Relaxed point defects in MgZn4O5 (P3m1)

Each is one defect in a periodic cell, named by the atoms that it adds and removes. Nearby atoms may have rearranged, and its site needn't be the most stable one. Unless it was free, the lattice is the bulk crystal's, which may come from another functional.

One Mg vacancy (Mg13O70Zn56, net moment 1.3 μB), relaxed in r2SCAN:
139
Lattice="-8.1127 -2.8103 0 6.4901 -5.6206 0 0 0 25.9006" pbc="T T T"
Mg 0 0 0.239
O 1.609 -6.551 0.539
O -1.628 -6.478 0.514
O -6.419 -3.782 0.514
O 3.247 -3.762 0.539
O -3.245 -3.747 0.543
O 0.012 -3.738 0.539
O -1.688 -0.981 0.514
Zn 1.612 -6.555 2.51
Zn -1.627 -6.525 2.529
Zn -6.459 -3.759 2.529
Zn 3.249 -3.757 2.51
Zn -3.245 -3.747 2.513
Zn 0.007 -3.739 2.51
Zn -1.648 -0.957 2.529
O 0 0 2.591
O 0.002 -5.609 3.15
O 3.235 -5.625 3.15
O 1.631 -2.817 3.15
O -3.259 -5.615 3.151
O -4.856 -2.801 3.151
O -1.62 -2.825 3.151
Mg -3.279 -5.628 5.134
Mg 0.005 -5.637 5.132
Mg 3.257 -5.608 5.132
Mg -4.857 -2.778 5.134
Mg -1.599 -2.836 5.134
Mg 1.606 -2.806 5.132
O 1.627 -6.537 5.726
O 0.015 -3.761 5.726
O 3.225 -3.753 5.726
O -3.245 -3.747 5.717
O -1.637 -6.367 5.804
O -6.318 -3.83 5.804
O -1.78 -1.045 5.804
Zn -1.627 -6.596 7.673
Zn 1.639 -6.553 7.69
Zn -0.005 -3.764 7.69
Zn -6.522 -3.724 7.673
Zn -3.245 -3.747 7.677
Zn 3.233 -3.735 7.69
Zn -1.587 -0.921 7.673
O -3.247 -5.623 8.336
O 0.002 -5.637 8.34
O 3.258 -5.61 8.34
O -4.868 -2.808 8.336
O -1.62 -2.811 8.336
O 1.607 -2.804 8.34
O 0 0 8.384
Zn -3.245 -5.621 10.302
Zn -0.001 -5.622 10.306
Zn 3.247 -5.62 10.306
Zn -4.868 -2.811 10.302
Zn -1.623 -2.81 10.302
Zn 1.621 -2.809 10.306
Zn 0 0 10.352
O -1.624 -6.552 10.946
O 1.624 -6.558 10.937
O -6.485 -3.748 10.946
O -3.245 -3.747 10.934
O -0.001 -3.748 10.937
O 3.244 -3.745 10.937
O -1.627 -0.941 10.946
Zn -1.623 -6.552 12.922
Zn 1.623 -6.557 12.911
Zn -6.485 -3.749 12.922
Zn -3.245 -3.747 12.909
Zn 0 -3.748 12.911
Zn 3.244 -3.747 12.911
Zn -1.626 -0.94 12.922
O -3.248 -5.619 13.537
O 0.002 -5.62 13.537
O 3.243 -5.619 13.537
O -4.864 -2.809 13.537
O -1.623 -2.814 13.537
O 1.622 -2.812 13.537
O 0 0 13.531
Zn -3.248 -5.619 15.516
Zn 0.002 -5.62 15.516
Zn 3.243 -5.619 15.516
Zn -4.865 -2.809 15.516
Zn -1.623 -2.813 15.516
Zn 1.622 -2.813 15.516
Zn 0 0 15.509
O -1.623 -6.558 16.125
O 1.623 -6.557 16.134
O -6.491 -3.746 16.125
O -3.245 -3.747 16.135
O 0 -3.748 16.134
O 3.245 -3.747 16.134
O -1.622 -0.937 16.125
Zn -1.622 -6.56 18.106
Zn 1.623 -6.558 18.118
Zn -6.493 -3.746 18.106
Zn -3.245 -3.747 18.118
Zn -0.001 -3.747 18.118
Zn 3.245 -3.746 18.118
Zn -1.621 -0.935 18.106
O -3.24 -5.623 18.721
O -0.003 -5.623 18.721
O 3.249 -5.622 18.721
O -4.872 -2.813 18.721
O -1.623 -2.805 18.721
O 1.622 -2.806 18.721
O 0 0 18.727
Zn -3.231 -5.628 20.708
Zn -0.01 -5.627 20.708
Zn 3.255 -5.626 20.708
Zn -4.88 -2.819 20.708
Zn -1.623 -2.795 20.708
Zn 1.622 -2.798 20.708
Zn 0 0 20.713
O -1.621 -6.566 21.337
O 1.623 -6.559 21.285
O -6.498 -3.744 21.337
O -3.245 -3.747 21.285
O -0.001 -3.747 21.285
O 3.246 -3.746 21.285
O -1.616 -0.932 21.337
Zn -1.625 -6.589 23.344
Zn 1.624 -6.556 23.269
Zn -6.516 -3.729 23.344
Zn -3.245 -3.747 23.268
Zn 0 -3.749 23.269
Zn 3.243 -3.746 23.269
Zn -1.594 -0.923 23.344
O -3.257 -5.615 23.882
O 0.008 -5.618 23.881
O 3.239 -5.616 23.881
O -4.857 -2.803 23.882
O -1.621 -2.823 23.882
O 1.621 -2.818 23.881
O 0 0 24.023
Mg -3.261 -5.612 25.867
Mg 0 -5.607 25.865
Mg 3.233 -5.627 25.865
Mg -4.852 -2.801 25.867
Mg -1.622 -2.829 25.867
Mg 1.634 -2.817 25.865

N in place of one O atom (Mg18NO89Zn72, charge +1, atomic moments summing to 1.8 μB), loosely relaxed in r2SCAN:
180
Lattice="9.7352 0 0 4.8676 8.4309 0 0 0 25.9006" pbc="T T T"
Mg 8.112 2.812 -0.002
O 3.246 1.875 0.556
O 6.491 1.875 0.556
O 9.737 1.875 0.554
O 4.868 4.685 0.556
O 8.114 4.686 0.556
O 11.358 4.686 0.556
O 6.491 7.496 0.556
O 9.736 7.495 0.557
O 12.981 7.495 0.556
Zn 3.243 1.871 2.532
Zn 6.487 1.871 2.533
Zn 9.733 1.871 2.532
Zn 4.865 4.682 2.533
Zn 8.109 4.682 2.533
Zn 11.355 4.682 2.533
Zn 6.488 7.492 2.533
Zn 9.732 7.492 2.533
Zn 12.977 7.491 2.533
O 1.621 2.809 3.164
O 4.866 2.809 3.166
O 8.111 2.809 3.164
O 3.243 5.619 3.167
O 6.488 5.619 3.167
O 9.733 5.619 3.166
O 4.866 8.43 3.164
O 8.111 8.43 3.167
O 11.356 8.429 3.166
Mg 0 -0.001 5.136
Mg 3.246 0 5.138
Mg 6.49 0 5.137
Mg 1.623 2.811 5.136
Mg 4.868 2.811 5.138
Mg 8.112 2.811 5.136
Mg 3.246 5.62 5.138
Mg 6.49 5.62 5.139
Mg 9.735 5.621 5.137
O 3.246 1.874 5.707
O 6.491 1.874 5.707
O 9.736 1.874 5.703
O 4.868 4.684 5.711
O 8.114 4.685 5.708
O 11.359 4.685 5.707
O 6.491 7.495 5.707
O 9.736 7.495 5.709
O 12.981 7.495 5.707
Zn 3.242 1.87 7.68
Zn 6.488 1.871 7.68
Zn 9.732 1.871 7.675
Zn 4.865 4.682 7.685
Zn 8.11 4.682 7.681
Zn 11.354 4.682 7.68
Zn 6.488 7.492 7.681
Zn 9.733 7.492 7.682
Zn 12.977 7.492 7.68
O 4.865 2.807 8.314
O 8.111 2.808 8.313
O 11.354 2.808 8.312
O 6.489 5.619 8.316
O 9.733 5.619 8.314
O 12.976 5.619 8.315
O 8.11 8.429 8.315
O 11.356 8.43 8.316
O 14.6 8.43 8.313
Zn 0.004 0 10.287
Zn 3.249 0.001 10.291
Zn 6.495 0.003 10.291
Zn 1.625 2.813 10.285
Zn 4.872 2.811 10.289
Zn 8.115 2.815 10.286
Zn 3.248 5.624 10.29
Zn 6.493 5.623 10.292
Zn 9.738 5.625 10.29
O 3.245 1.876 10.925
O 6.495 1.877 10.929
O 9.737 1.875 10.926
O 4.869 4.684 10.919
O 8.116 4.685 10.927
O 11.359 4.684 10.925
O 6.492 7.497 10.928
O 9.739 7.497 10.925
O 12.985 7.497 10.93
Zn 3.246 1.866 12.896
Zn 6.488 1.872 12.901
Zn 9.726 1.866 12.891
Zn 4.862 4.68 12.893
Zn 8.11 4.687 12.901
Zn 11.353 4.689 12.896
Zn 6.491 7.489 12.902
Zn 9.736 7.495 12.901
Zn 12.979 7.492 12.903
O 3.243 0 13.528
O 6.494 0.002 13.529
O 4.863 2.808 13.528
O 8.111 2.813 13.544
O 11.356 2.81 13.53
O 6.483 5.615 13.523
O 9.734 5.619 13.528
O 12.977 5.617 13.528
O 4.87 8.427 13.546
Zn 0.036 0.013 15.528
Zn 6.505 0.007 15.504
Zn 4.872 2.812 15.499
Zn 8.143 2.837 15.522
Zn 11.355 2.816 15.489
Zn 3.251 5.624 15.499
Zn 6.476 5.614 15.496
Zn 9.731 5.631 15.505
Zn 8.117 8.423 15.505
O 3.239 1.88 16.121
O 6.504 1.89 16.122
N 9.737 1.874 16.113
O 4.857 4.675 16.128
O 8.101 4.707 16.128
O 11.361 4.683 16.123
O 6.505 7.472 16.129
O 9.75 7.505 16.126
O 13 7.495 16.123
Zn 3.245 1.87 18.112
Zn 6.486 1.874 18.113
Zn 9.728 1.868 18.101
Zn 4.865 4.683 18.114
Zn 8.106 4.689 18.112
Zn 11.356 4.687 18.112
Zn 6.491 7.485 18.114
Zn 9.735 7.493 18.114
Zn 12.98 7.489 18.113
O 3.242 0 18.715
O 6.493 0.001 18.714
O 9.734 0.005 18.72
O 4.862 2.806 18.715
O 8.118 2.805 18.718
O 11.338 2.799 18.707
O 6.484 5.615 18.724
O 9.733 5.617 18.716
O 12.975 5.617 18.717
Zn 0.003 0.002 20.715
Zn 3.248 0 20.706
Zn 6.493 0.002 20.705
Zn 4.87 2.813 20.707
Zn 8.116 2.814 20.713
Zn 11.356 2.811 20.709
Zn 3.248 5.622 20.708
Zn 6.491 5.622 20.711
Zn 9.736 5.625 20.706
O 3.243 1.877 21.303
O 6.494 1.877 21.306
O 9.737 1.876 21.312
O 4.868 4.684 21.311
O 8.116 4.685 21.31
O 11.359 4.682 21.305
O 6.492 7.497 21.311
O 9.739 7.497 21.309
O 12.984 7.497 21.308
Zn 3.243 1.872 23.298
Zn 6.489 1.872 23.301
Zn 9.733 1.872 23.306
Zn 4.865 4.683 23.302
Zn 8.111 4.683 23.303
Zn 11.356 4.683 23.299
Zn 6.489 7.493 23.303
Zn 9.734 7.493 23.3
Zn 12.978 7.493 23.301
O 3.245 0 23.919
O 6.489 0 23.919
O 1.622 2.81 23.918
O 4.866 2.809 23.918
O 8.111 2.81 23.92
O 6.489 5.62 23.92
O 9.735 5.62 23.92
O 12.978 5.62 23.918
O 4.866 8.43 23.919
Mg 0 0 25.898
Mg 3.246 0.001 25.897
Mg 6.49 0.001 25.897
Mg 1.624 2.812 25.897
Mg 4.868 2.811 25.896
Mg 3.245 5.621 25.897
Mg 6.49 5.622 25.898
Mg 9.736 5.622 25.897

N in place of one O atom (Mg18NO89Zn72, atomic moments summing to 0.9 μB), relaxed in r2SCAN:
180
Lattice="9.7352 0 0 4.8676 8.4309 0 0 0 25.9006" pbc="T T T"
Mg 0.002 0.001 0.002
Mg 3.249 0.002 -0.002
Mg 6.491 0.001 0
Mg 1.626 2.813 -0.001
Mg 4.869 2.813 -0.002
Mg 8.114 2.813 0.001
Mg 3.247 5.622 -0.001
Mg 6.491 5.622 0
Mg 9.738 5.624 -0.001
O 3.248 1.876 0.564
O 6.492 1.876 0.564
O 9.739 1.877 0.562
O 4.87 4.686 0.566
O 8.116 4.687 0.564
O 11.36 4.687 0.565
O 6.494 7.497 0.564
O 9.738 7.497 0.566
O 12.982 7.496 0.565
Zn 3.242 1.87 2.54
Zn 6.486 1.87 2.54
Zn 9.733 1.871 2.539
Zn 4.864 4.681 2.542
Zn 8.11 4.682 2.54
Zn 11.355 4.682 2.54
Zn 6.488 7.491 2.54
Zn 9.732 7.492 2.541
Zn 12.976 7.491 2.541
O 4.865 2.808 3.179
O 8.111 2.809 3.177
O 11.356 2.809 3.178
O 6.488 5.619 3.18
O 9.733 5.619 3.18
O 12.978 5.619 3.18
O 8.111 8.429 3.18
O 11.356 8.429 3.18
O 14.601 8.43 3.177
Mg 8.111 2.809 5.149
Mg 11.356 2.809 5.15
Mg 4.866 8.429 5.149
Mg 4.866 2.808 5.151
Mg 6.488 5.619 5.151
Mg 9.733 5.619 5.151
Mg 12.978 5.619 5.152
Mg 8.111 8.43 5.151
Mg 11.357 8.43 5.151
O 3.243 1.873 5.719
O 6.49 1.873 5.719
O 9.734 1.872 5.718
O 4.866 4.682 5.717
O 8.111 4.683 5.72
O 11.356 4.683 5.719
O 6.489 7.493 5.72
O 9.735 7.493 5.716
O 12.98 7.494 5.72
Zn 3.24 1.869 7.699
Zn 6.486 1.87 7.699
Zn 9.73 1.87 7.698
Zn 4.862 4.68 7.696
Zn 8.107 4.681 7.699
Zn 11.352 4.681 7.698
Zn 6.484 7.489 7.699
Zn 9.731 7.491 7.693
Zn 12.976 7.491 7.699
O 4.864 2.807 8.314
O 8.108 2.808 8.314
O 11.353 2.807 8.313
O 6.484 5.616 8.315
O 9.73 5.619 8.313
O 12.976 5.617 8.313
O 8.11 8.426 8.313
O 11.353 8.427 8.316
O 14.599 8.428 8.315
Zn 6.49 0 10.299
Zn 9.734 0 10.299
Zn 4.869 2.808 10.296
Zn 8.112 2.809 10.298
Zn 11.354 2.808 10.296
Zn 3.246 5.621 10.295
Zn 6.486 5.618 10.299
Zn 9.731 5.624 10.294
Zn 8.113 8.426 10.295
O 3.244 1.87 10.905
O 6.489 1.872 10.918
O 9.732 1.872 10.916
O 4.863 4.68 10.917
O 8.111 4.684 10.911
O 11.355 4.685 10.902
O 6.49 7.491 10.911
O 9.735 7.494 10.92
O 12.978 7.492 10.917
Zn 3.244 1.866 12.885
Zn 6.487 1.872 12.903
Zn 9.72 1.861 12.906
Zn 4.856 4.677 12.9
Zn 8.108 4.686 12.895
Zn 11.351 4.688 12.881
Zn 6.489 7.487 12.896
Zn 9.735 7.493 12.905
Zn 12.978 7.49 12.903
O 6.49 0 13.519
O 1.624 2.812 13.482
O 4.86 2.804 13.52
O 8.103 2.817 13.509
O 6.48 5.613 13.511
O 9.733 5.618 13.515
O 12.971 5.615 13.519
O 4.868 8.416 13.507
O 8.11 8.429 13.515
Zn 0.049 0.025 15.507
Zn 6.517 0.015 15.501
Zn 4.872 2.807 15.499
Zn 8.16 2.847 15.503
Zn 11.344 2.814 15.453
Zn 3.248 5.626 15.498
Zn 6.475 5.613 15.493
Zn 9.732 5.634 15.499
Zn 8.118 8.426 15.499
O 3.227 1.881 16.108
O 6.517 1.897 16.111
N 9.733 1.87 16.112
O 4.856 4.674 16.12
O 8.103 4.715 16.119
O 11.355 4.677 16.109
O 6.511 7.471 16.118
O 9.757 7.511 16.113
O 13.01 7.501 16.11
Zn 3.236 1.874 18.103
Zn 6.5 1.879 18.108
Zn 9.72 1.867 18.055
Zn 4.866 4.683 18.109
Zn 8.109 4.681 18.107
Zn 11.354 4.677 18.102
Zn 6.485 7.492 18.105
Zn 9.737 7.496 18.103
Zn 12.992 7.496 18.104
O 3.246 0.001 18.711
O 6.496 0.002 18.71
O 4.863 2.804 18.71
O 8.107 2.816 18.743
O 11.343 2.803 18.714
O 6.486 5.618 18.721
O 9.736 5.622 18.711
O 12.974 5.618 18.712
O 4.87 8.424 18.739
Zn 0.01 0.007 20.709
Zn 3.251 0.007 20.697
Zn 6.504 0.009 20.697
Zn 4.877 2.815 20.698
Zn 8.122 2.817 20.714
Zn 11.356 2.812 20.697
Zn 3.252 5.628 20.699
Zn 6.501 5.628 20.702
Zn 9.743 5.626 20.697
O 3.249 1.881 21.309
O 6.494 1.878 21.32
O 9.742 1.878 21.328
O 4.874 4.688 21.309
O 8.122 4.694 21.323
O 11.364 4.687 21.31
O 6.502 7.499 21.322
O 9.745 7.502 21.304
O 12.986 7.497 21.32
Zn 3.244 1.873 23.293
Zn 6.489 1.872 23.301
Zn 9.735 1.873 23.304
Zn 4.866 4.683 23.292
Zn 8.113 4.686 23.302
Zn 11.357 4.684 23.294
Zn 6.491 7.494 23.302
Zn 9.735 7.494 23.285
Zn 12.979 7.493 23.301
O 0.001 -0.001 23.932
O 3.249 0.001 23.928
O 6.488 -0.001 23.93
O 1.625 2.812 23.928
O 4.866 2.812 23.928
O 8.112 2.812 23.932
O 3.246 5.619 23.929
O 6.488 5.62 23.931
O 9.738 5.624 23.928

N in place of one O atom (Mg18NO89Zn72, charge -1), relaxed in r2SCAN:
180
Lattice="9.7352 0 0 4.8676 8.4309 0 0 0 25.9006" pbc="T T T"
Mg 0 0 0.006
Mg 3.247 0.001 0.002
Mg 6.489 0.001 0.002
Mg 1.624 2.813 0.006
Mg 4.868 2.812 0.002
Mg 8.112 2.812 0.006
Mg 3.246 5.622 0.003
Mg 6.49 5.622 0.004
Mg 9.736 5.623 0.002
O 3.247 1.875 0.576
O 6.49 1.875 0.576
O 9.737 1.876 0.575
O 4.869 4.686 0.577
O 8.115 4.687 0.576
O 11.359 4.687 0.576
O 6.492 7.496 0.576
O 9.736 7.496 0.576
O 12.98 7.496 0.576
Zn 3.243 1.872 2.549
Zn 6.487 1.872 2.549
Zn 9.732 1.871 2.549
Zn 8.11 4.683 2.55
Zn 11.355 4.683 2.549
Zn 6.487 7.492 2.549
Zn 9.732 7.492 2.549
Zn 12.977 7.492 2.549
Zn 4.865 4.682 2.551
O 3.243 -0.001 3.192
O 4.866 2.809 3.193
O 8.111 2.809 3.191
O 11.356 2.809 3.191
O 6.489 5.62 3.193
O 9.733 5.619 3.193
O 12.978 5.62 3.193
O 11.356 8.43 3.192
O 14.601 8.43 3.192
Mg 0 0.001 5.168
Mg 3.244 0.001 5.167
Mg 6.491 0.001 5.168
Mg 1.622 2.81 5.167
Mg 4.868 2.81 5.169
Mg 8.113 2.811 5.167
Mg 3.245 5.621 5.169
Mg 6.491 5.621 5.169
Mg 9.735 5.62 5.168
O 3.245 1.875 5.728
O 6.492 1.875 5.729
O 9.736 1.875 5.731
O 4.869 4.685 5.726
O 8.114 4.684 5.73
O 11.358 4.684 5.729
O 6.49 7.496 5.729
O 9.736 7.495 5.724
O 12.982 7.496 5.729
Zn 3.239 1.872 7.718
Zn 6.491 1.872 7.719
Zn 9.732 1.87 7.72
Zn 4.865 4.682 7.714
Zn 8.111 4.679 7.719
Zn 11.354 4.679 7.719
Zn 6.484 7.494 7.719
Zn 9.732 7.492 7.711
Zn 12.98 7.494 7.719
O 4.865 2.808 8.309
O 8.112 2.808 8.323
O 11.354 2.808 8.322
O 3.243 5.618 8.309
O 6.488 5.619 8.31
O 9.733 5.621 8.312
O 8.112 8.428 8.311
O 11.354 8.428 8.311
O 14.601 8.43 8.324
Zn 0.004 0.007 10.328
Zn 3.251 0.001 10.307
Zn 6.489 0 10.307
Zn 1.622 2.81 10.325
Zn 4.871 2.812 10.305
Zn 8.12 2.81 10.326
Zn 3.248 5.623 10.306
Zn 6.496 5.623 10.306
Zn 9.739 5.626 10.307
O 3.253 1.872 10.896
O 6.489 1.871 10.896
O 9.738 1.875 10.921
O 4.871 4.686 10.891
O 8.117 4.691 10.897
O 11.36 4.691 10.896
O 6.498 7.494 10.897
O 9.737 7.495 10.91
O 12.977 7.494 10.895
Zn 3.246 1.87 12.899
Zn 6.487 1.869 12.899
Zn 4.866 4.683 12.889
Zn 8.112 4.683 12.901
Zn 11.356 4.684 12.899
Zn 6.489 7.492 12.901
Zn 9.732 7.491 12.912
Zn 12.975 7.492 12.898
Zn 9.735 1.872 12.95
O 1.644 2.821 13.46
O 4.867 2.813 13.485
O 8.09 2.819 13.463
O 3.247 5.618 13.485
O 6.486 5.617 13.485
O 9.734 5.62 13.497
O 4.864 8.405 13.464
O 8.112 8.429 13.497
O 11.354 8.428 13.498
Zn 3.23 0.013 15.495
Zn 6.507 0.01 15.496
Zn 9.737 0.066 15.495
Zn 4.875 2.82 15.479
Zn 8.171 2.778 15.495
Zn 11.312 2.783 15.494
Zn 3.256 5.623 15.479
Zn 6.491 5.622 15.479
Zn 9.738 5.601 15.495
O 3.272 1.885 16.085
O 6.473 1.883 16.086
N 9.744 1.878 16.084
O 4.872 4.687 16.095
O 8.097 4.696 16.085
O 11.382 4.701 16.084
O 6.494 7.475 16.087
O 9.735 7.494 16.08
O 12.979 7.476 16.087
Zn 9.732 1.871 18
Zn 3.228 1.879 18.056
Zn 6.501 1.879 18.057
Zn 4.865 4.683 18.073
Zn 8.109 4.664 18.055
Zn 11.355 4.665 18.054
Zn 6.471 7.5 18.056
Zn 9.731 7.49 18.057
Zn 12.991 7.5 18.058
O 1.633 2.816 18.739
O 4.866 2.807 18.706
O 8.1 2.814 18.74
O 6.491 5.62 18.708
O 9.733 5.617 18.699
O 12.976 5.621 18.708
O 4.865 8.419 18.74
O 8.109 8.43 18.7
O 11.354 8.429 18.7
Zn 3.243 0.005 20.674
Zn 6.496 0.005 20.674
Zn 9.739 0.009 20.69
Zn 1.623 2.812 20.689
Zn 4.871 2.81 20.676
Zn 8.12 2.812 20.689
Zn 6.496 5.625 20.678
Zn 9.737 5.619 20.673
Zn 12.98 5.625 20.678
O 3.251 1.873 21.326
O 6.49 1.873 21.326
O 9.738 1.877 21.342
O 4.87 4.686 21.313
O 8.116 4.69 21.327
O 11.358 4.69 21.326
O 6.496 7.496 21.327
O 9.737 7.496 21.303
O 12.979 7.496 21.325
Zn 3.244 1.871 23.293
Zn 6.488 1.871 23.292
Zn 9.733 1.873 23.304
Zn 4.866 4.683 23.281
Zn 8.111 4.685 23.293
Zn 11.356 4.685 23.293
Zn 6.49 7.492 23.294
Zn 9.733 7.493 23.27
Zn 12.977 7.492 23.291
O 1.624 2.812 23.945
O 4.867 2.813 23.941
O 8.109 2.812 23.945
O 3.247 5.62 23.941
O 6.487 5.619 23.942
O 9.734 5.625 23.94
O 4.867 8.428 23.944
O 8.116 8.429 23.94
O 11.353 8.428 23.94

Na in place of one Mg atom (Mg17NaO90Zn72, charge -1), relaxed in r2SCAN:
180
Lattice="9.7352 0 0 4.8676 8.4309 0 0 0 25.9006" pbc="T T T"
Mg 4.87 2.812 -0.002
Mg 9.736 5.622 0.002
Mg 0.001 0.001 0.121
O 3.251 1.876 0.545
O 6.489 1.876 0.544
O 9.739 1.919 0.512
O 4.87 4.683 0.544
O 8.116 4.686 0.548
O 11.359 4.685 0.548
O 6.531 7.475 0.512
O 9.737 7.495 0.548
O 12.943 7.474 0.512
Zn 3.242 1.871 2.533
Zn 6.492 1.87 2.533
Zn 9.735 1.903 2.518
Zn 4.866 4.686 2.533
Zn 8.115 4.684 2.536
Zn 11.354 4.684 2.535
Zn 6.516 7.478 2.519
Zn 9.734 7.49 2.535
Zn 12.952 7.477 2.518
O -0.001 -0.001 2.809
O 3.255 0.004 3.153
O 6.48 0.003 3.152
O 1.632 2.816 3.152
O 4.868 2.81 3.153
O 8.104 2.816 3.151
O 3.243 5.609 3.152
O 6.491 5.61 3.15
O 9.735 5.621 3.165
Na 0.002 0.001 5.035
Mg 3.253 0 5.138
Mg 6.486 -0.001 5.137
Mg 4.87 2.811 5.136
Mg 8.113 2.817 5.135
Mg 11.36 2.817 5.136
Mg 6.495 5.616 5.135
Mg 12.978 5.618 5.137
Mg 9.737 5.62 5.156
O 3.255 1.88 5.703
O 6.486 1.879 5.703
O 4.869 4.676 5.703
O 8.108 4.682 5.702
O 11.367 4.682 5.703
O 9.738 7.501 5.703
O 9.737 2.045 5.752
O 6.64 7.409 5.752
O 12.836 7.411 5.752
Zn 3.235 1.867 7.682
Zn 6.497 1.866 7.681
Zn 9.732 1.865 7.654
Zn 4.865 4.692 7.682
Zn 8.103 4.676 7.67
Zn 11.363 4.677 7.671
Zn 6.482 7.494 7.655
Zn 9.733 7.499 7.672
Zn 12.983 7.494 7.655
O 3.25 0.003 8.333
O 6.483 0.003 8.334
O 1.628 2.812 8.333
O 4.867 2.809 8.31
O 8.104 2.812 8.334
O 3.245 5.611 8.335
O 6.488 5.611 8.334
O 9.734 5.618 8.305
O 4.867 8.429 8.329
Zn 0.004 0.004 10.285
Zn 3.249 0.003 10.292
Zn 6.495 0.003 10.292
Zn 1.626 2.813 10.292
Zn 4.873 2.814 10.28
Zn 8.118 2.813 10.292
Zn 3.249 5.624 10.293
Zn 6.495 5.624 10.292
Zn 9.74 5.624 10.275
O 3.252 1.878 10.931
O 6.491 1.878 10.932
O 9.739 1.875 10.934
O 4.871 4.683 10.932
O 8.12 4.689 10.93
O 11.357 4.688 10.93
O 6.493 7.497 10.934
O 9.739 7.492 10.93
O 12.985 7.497 10.934
Zn 3.245 1.873 12.898
Zn 6.487 1.873 12.898
Zn 9.734 1.872 12.899
Zn 4.866 4.68 12.898
Zn 8.113 4.683 12.896
Zn 11.354 4.683 12.896
Zn 6.488 7.492 12.898
Zn 9.734 7.49 12.896
Zn 12.979 7.492 12.898
O 1.622 2.81 13.532
O 4.867 2.809 13.539
O 8.111 2.81 13.533
O 3.244 5.619 13.533
O 6.49 5.619 13.532
O 9.735 5.62 13.539
O 4.867 8.43 13.534
O 8.113 8.43 13.532
O 11.356 8.43 13.533
Zn 0.004 0.003 15.506
Zn 3.25 0.003 15.505
Zn 6.494 0.003 15.505
Zn 1.627 2.813 15.505
Zn 4.872 2.813 15.513
Zn 8.116 2.814 15.505
Zn 3.249 5.623 15.505
Zn 6.494 5.623 15.505
Zn 9.739 5.623 15.513
O 3.247 1.875 16.135
O 6.495 1.875 16.135
O 9.738 1.876 16.133
O 4.871 4.688 16.135
O 8.115 4.686 16.135
O 11.362 4.685 16.135
O 6.494 7.496 16.133
O 9.738 7.498 16.135
O 12.984 7.496 16.133
Zn 3.24 1.87 18.115
Zn 6.491 1.87 18.115
Zn 9.733 1.87 18.112
Zn 4.865 4.685 18.115
Zn 8.108 4.68 18.115
Zn 11.358 4.68 18.115
Zn 6.487 7.492 18.112
Zn 9.733 7.495 18.115
Zn 12.979 7.492 18.112
O 4.866 2.809 18.72
O 8.113 2.808 18.731
O 11.354 2.807 18.731
O 6.489 5.621 18.731
O 9.733 5.619 18.721
O 12.979 5.621 18.731
O 4.866 8.429 18.732
O 8.109 8.428 18.731
O 11.358 8.428 18.731
Zn 0.003 0.003 20.717
Zn 3.243 0 20.717
Zn 6.499 0 20.717
Zn 4.871 2.813 20.703
Zn 8.122 2.81 20.718
Zn 11.356 2.81 20.717
Zn 6.494 5.629 20.717
Zn 9.739 5.623 20.703
Zn 12.984 5.629 20.717
O 3.25 1.877 21.312
O 6.491 1.877 21.312
O 9.738 1.871 21.338
O 4.87 4.685 21.312
O 8.117 4.687 21.313
O 11.359 4.687 21.312
O 6.489 7.498 21.337
O 9.738 7.494 21.312
O 12.987 7.498 21.337
Zn 3.247 1.874 23.297
Zn 6.487 1.874 23.298
Zn 9.734 1.855 23.336
Zn 4.866 4.68 23.298
Zn 8.114 4.684 23.298
Zn 11.353 4.684 23.296
Zn 6.474 7.501 23.335
Zn 9.734 7.489 23.296
Zn 12.994 7.501 23.335
O 3.252 0.003 23.911
O 6.483 0.003 23.912
O 1.629 2.814 23.912
O 4.867 2.81 23.922
O 8.106 2.814 23.914
O 3.244 5.612 23.913
O 6.49 5.613 23.913
O 9.735 5.62 23.924
O 4.867 8.43 23.99
Mg 3.256 0.004 25.888
Mg 6.483 0.003 25.889
Mg 1.632 2.817 25.889
Mg 8.108 2.817 25.892
Mg 3.244 5.613 25.89
Mg 6.494 5.614 25.89
